Relaxed structures from a DFT study of atomic F adsorbed on AlN(0001), with three F for every four top Al atoms

They can include metastable forms and reference structures, such as a clean host or a free molecule. Learned potentials proposed many of the starting structures, and made any amorphous part.

A slab (Al48F10H9N48, net moment 1 μB), relaxed in r2SCAN+rVV10 with the first 57 atoms held:
115
Lattice="10.7517 0 0 -5.3759 9.3113 0 0 0 28" pbc="T T F"
H 1.787 0.009 5
H -0.885 1.552 5
H 1.787 3.095 5
H 7.163 3.113 5
H 4.49 4.655 5
H 1.787 6.216 5
H 7.163 6.198 5
H -0.885 7.759 5
H 1.787 9.302 5
N 7.169 0.002 6.022
N 4.48 1.552 6.022
N 9.854 1.552 6.023
N 1.793 3.105 6.023
N 7.169 3.102 6.022
N -0.896 4.656 6.022
N 4.478 4.656 6.023
N -3.583 6.209 6.022
N 1.793 6.206 6.023
N -0.898 7.759 6.023
N 4.48 7.759 6.022
N -3.583 9.309 6.023
Al 3.621 0.064 6.586
Al 0.896 1.552 6.617
Al 6.199 1.552 6.586
Al 3.621 3.04 6.586
Al -1.755 3.167 6.586
Al 0.823 4.655 6.586
Al 6.272 4.656 6.617
Al -1.755 6.144 6.586
Al 3.621 6.271 6.586
Al 0.896 7.759 6.617
Al 6.199 7.759 6.586
Al 3.621 9.248 6.586
N 3.584 0 8.481
N 8.96 0 8.481
N 0.896 1.552 8.481
N 6.272 1.552 8.481
N -1.792 3.104 8.481
N 3.584 3.104 8.481
N 0.896 4.656 8.481
N 6.272 4.656 8.481
N -1.792 6.207 8.481
N 3.584 6.207 8.481
N -4.48 7.759 8.481
N 0.896 7.759 8.481
Al 1.792 0 9.069
Al 7.168 0 9.069
Al -0.896 1.552 9.069
Al 4.48 1.552 9.069
Al 1.792 3.104 9.069
Al 7.168 3.104 9.069
Al -0.896 4.656 9.069
Al 4.48 4.656 9.069
Al -3.584 6.207 9.069
Al 1.792 6.207 9.069
Al -0.896 7.759 9.069
Al 4.48 7.759 9.069
N 4.47 1.552 10.9
N 1.778 3.07 10.911
N 7.171 3.095 10.948
N 4.496 4.678 10.926
N -0.902 1.573 10.998
N -0.925 4.668 10.968
N -3.571 6.228 10.956
N 1.8 6.182 10.956
N -0.847 7.76 10.952
N 4.459 7.763 10.993
N -3.6 9.302 10.955
N 1.796 9.303 10.96
Al 6.242 1.546 11.532
Al 3.578 3.114 11.455
Al 0.888 4.611 11.516
Al 6.292 4.658 11.535
Al -1.781 9.309 11.501
Al 8.95 0.021 11.631
Al 0.897 1.545 11.613
Al 8.936 3.126 11.645
Al 3.581 6.19 11.616
Al -1.778 6.251 11.583
Al 0.941 7.739 11.584
Al 6.254 7.756 11.601
N 3.59 0.023 13.327
N 3.583 3.144 13.268
N 0.867 4.491 13.343
N 6.13 1.534 13.375
N 6.318 4.655 13.379
N 8.937 0.056 13.542
N 0.925 1.518 13.524
N 3.593 6.128 13.547
N -1.758 6.324 13.49
N 1.273 7.672 13.506
N 6.242 7.742 13.516
N 8.9 3.196 13.602
Al 4.34 1.609 13.959
Al 4.56 4.526 13.981
Al -0.834 4.778 14.008
Al -3.523 9.272 14.04
Al 1.917 3.065 14.093
Al 7.169 6.163 14.069
Al 4.424 7.755 14.107
Al 7.114 0.152 14.179
Al -0.887 1.627 14.177
Al 7.022 3.018 14.165
Al 1.768 5.895 14.198
Al -1.201 7.915 14.363
F 3.02 1.749 15.268
F 5.354 3.362 15.266
F 2.383 4.45 15.333
F 0.129 5.87 15.298
F 0.03 8.791 15.306
F 7.487 1.512 15.402
F -2.647 8.292 15.42
F 7.363 5.653 15.669
F -0.504 1.921 15.788
F 4.3 7.732 15.777

A slab (Al48F10H9N48, net moment 1 μB), relaxed in r2SCAN+rVV10 with the first 57 atoms held:
115
Lattice="10.7517 0 0 -5.3759 9.3113 0 0 0 28" pbc="T T F"
H 1.787 0.009 5
H -0.885 1.552 5
H 1.787 3.095 5
H 7.163 3.113 5
H 4.49 4.655 5
H 1.787 6.216 5
H 7.163 6.198 5
H -0.885 7.759 5
H 1.787 9.302 5
N 7.169 0.002 6.022
N 4.48 1.552 6.022
N 9.854 1.552 6.023
N 1.793 3.105 6.023
N 7.169 3.102 6.022
N -0.896 4.656 6.022
N 4.478 4.656 6.023
N -3.583 6.209 6.022
N 1.793 6.206 6.023
N -0.898 7.759 6.023
N 4.48 7.759 6.022
N -3.583 9.309 6.023
Al 3.621 0.064 6.586
Al 0.896 1.552 6.617
Al 6.199 1.552 6.586
Al 3.621 3.04 6.586
Al -1.755 3.167 6.586
Al 0.823 4.655 6.586
Al 6.272 4.656 6.617
Al -1.755 6.144 6.586
Al 3.621 6.271 6.586
Al 0.896 7.759 6.617
Al 6.199 7.759 6.586
Al 3.621 9.248 6.586
N 3.584 0 8.481
N 8.96 0 8.481
N 0.896 1.552 8.481
N 6.272 1.552 8.481
N -1.792 3.104 8.481
N 3.584 3.104 8.481
N 0.896 4.656 8.481
N 6.272 4.656 8.481
N -1.792 6.207 8.481
N 3.584 6.207 8.481
N -4.48 7.759 8.481
N 0.896 7.759 8.481
Al 1.792 0 9.069
Al 7.168 0 9.069
Al -0.896 1.552 9.069
Al 4.48 1.552 9.069
Al 1.792 3.104 9.069
Al 7.168 3.104 9.069
Al -0.896 4.656 9.069
Al 4.48 4.656 9.069
Al -3.584 6.207 9.069
Al 1.792 6.207 9.069
Al -0.896 7.759 9.069
Al 4.48 7.759 9.069
N 4.491 1.538 10.945
N 1.794 3.084 10.896
N 7.14 3.102 10.947
N -0.914 4.632 10.927
N 4.462 4.689 10.907
N -3.563 6.223 10.931
N -0.898 1.561 10.979
N 1.778 6.208 10.962
N -0.871 7.761 10.965
N 4.484 7.765 11
N -3.585 9.305 10.96
N 1.804 9.31 11.019
Al 3.584 3.115 11.463
Al 0.883 4.617 11.494
Al 6.251 4.684 11.476
Al -1.763 6.193 11.545
Al 0.913 1.562 11.558
Al 6.262 1.559 11.626
Al 8.921 3.111 11.59
Al 3.562 6.211 11.608
Al -4.462 7.749 11.607
Al -1.789 9.304 11.578
Al 8.984 0.013 11.652
Al 0.907 7.746 11.651
N 3.61 3.148 13.272
N 0.868 4.471 13.318
N 6.202 4.762 13.294
N 0.957 1.605 13.425
N -1.712 6.146 13.409
N 8.829 3.12 13.485
N 3.53 6.187 13.513
N -4.405 7.701 13.523
N -1.784 9.307 13.465
N 9.044 0.05 13.607
N 6.226 1.59 13.567
N 0.926 7.71 13.585
Al 4.368 1.624 14.031
Al 4.481 4.602 14.011
Al -3.469 6.091 13.994
Al -0.797 1.706 14.089
Al 7.016 3.288 14.112
Al -0.914 7.708 14.121
Al 1.811 0.004 14.172
Al 7.193 0.022 14.158
Al 1.967 3.091 14.162
Al -0.818 4.585 14.182
Al 1.715 5.976 14.178
Al 4.533 7.716 14.173
F 3.036 1.877 15.306
F 5.343 3.554 15.292
F 2.486 4.508 15.292
F 7.717 4.809 15.302
F 0.181 5.714 15.33
F -0.285 2.971 15.358
F 0.982 0.133 15.639
F -1.629 7.777 15.652
F 7.148 0.133 15.823
F 4.526 7.272 15.786

A slab (Al48F9H9N48), relaxed in r2SCAN+rVV10 with the first 57 atoms held:
114
Lattice="10.7517 0 0 -5.3759 9.3113 0 0 0 28" pbc="T T F"
H 1.787 0.009 5
H -0.885 1.552 5
H 1.787 3.095 5
H 7.163 3.113 5
H 4.49 4.655 5
H 1.787 6.216 5
H 7.163 6.198 5
H -0.885 7.759 5
H 1.787 9.302 5
N 7.169 0.002 6.022
N 4.48 1.552 6.022
N 9.854 1.552 6.023
N 1.793 3.105 6.023
N 7.169 3.102 6.022
N -0.896 4.656 6.022
N 4.478 4.656 6.023
N -3.583 6.209 6.022
N 1.793 6.206 6.023
N -0.898 7.759 6.023
N 4.48 7.759 6.022
N -3.583 9.309 6.023
Al 3.621 0.064 6.586
Al 0.896 1.552 6.617
Al 6.199 1.552 6.586
Al 3.621 3.04 6.586
Al -1.755 3.167 6.586
Al 0.823 4.655 6.586
Al 6.272 4.656 6.617
Al -1.755 6.144 6.586
Al 3.621 6.271 6.586
Al 0.896 7.759 6.617
Al 6.199 7.759 6.586
Al 3.621 9.248 6.586
N 3.584 0 8.481
N 8.96 0 8.481
N 0.896 1.552 8.481
N 6.272 1.552 8.481
N -1.792 3.104 8.481
N 3.584 3.104 8.481
N 0.896 4.656 8.481
N 6.272 4.656 8.481
N -1.792 6.207 8.481
N 3.584 6.207 8.481
N -4.48 7.759 8.481
N 0.896 7.759 8.481
Al 1.792 0 9.069
Al 7.168 0 9.069
Al -0.896 1.552 9.069
Al 4.48 1.552 9.069
Al 1.792 3.104 9.069
Al 7.168 3.104 9.069
Al -0.896 4.656 9.069
Al 4.48 4.656 9.069
Al -3.584 6.207 9.069
Al 1.792 6.207 9.069
Al -0.896 7.759 9.069
Al 4.48 7.759 9.069
N 4.467 1.573 10.881
N 1.771 3.079 10.944
N 7.172 3.111 10.919
N 4.498 4.672 10.945
N -0.869 7.77 10.945
N -3.603 9.293 10.926
N 9.838 1.545 10.964
N -0.888 4.66 11.012
N -3.56 6.218 10.954
N 1.794 6.202 11.003
N 4.47 7.757 10.988
N 1.789 9.297 10.955
Al 3.585 0.032 11.479
Al 6.242 1.559 11.49
Al 3.584 3.104 11.498
Al 0.878 1.509 11.569
Al 8.931 3.086 11.572
Al 0.929 4.627 11.594
Al 6.304 4.659 11.55
Al 3.596 6.198 11.623
Al -1.775 6.257 11.585
Al 6.27 7.749 11.595
Al 0.898 7.772 11.649
Al 3.564 9.31 11.626
N 3.582 0.111 13.28
N 6.166 1.595 13.292
N 3.561 3.134 13.329
N 0.869 1.435 13.441
N 6.349 4.655 13.408
N 8.912 0.015 13.539
N 8.906 3.12 13.483
N 0.926 4.551 13.547
N -1.709 6.284 13.51
N 6.286 7.72 13.492
N 3.621 6.144 13.556
N 0.902 7.789 13.576
Al -0.898 4.656 13.796
Al 4.582 4.529 13.945
Al 1.859 2.902 14.017
Al -3.473 9.233 14.026
Al 7.069 0.183 14.106
Al -0.908 1.573 14.141
Al 4.439 1.597 14.099
Al 7.069 3.005 14.098
Al -3.525 6.182 14.124
Al 1.798 6.188 14.141
Al 4.484 7.761 14.114
Al -0.953 7.999 14.138
F 5.25 3.232 15.232
F 5.2 0.193 15.266
F 7.549 1.615 15.323
F 2.723 1.859 15.294
F -2.506 8.228 15.307
F -0.455 2.066 15.69
F 7.357 5.61 15.704
F 1.671 6.084 15.803
F 4.563 7.837 15.777
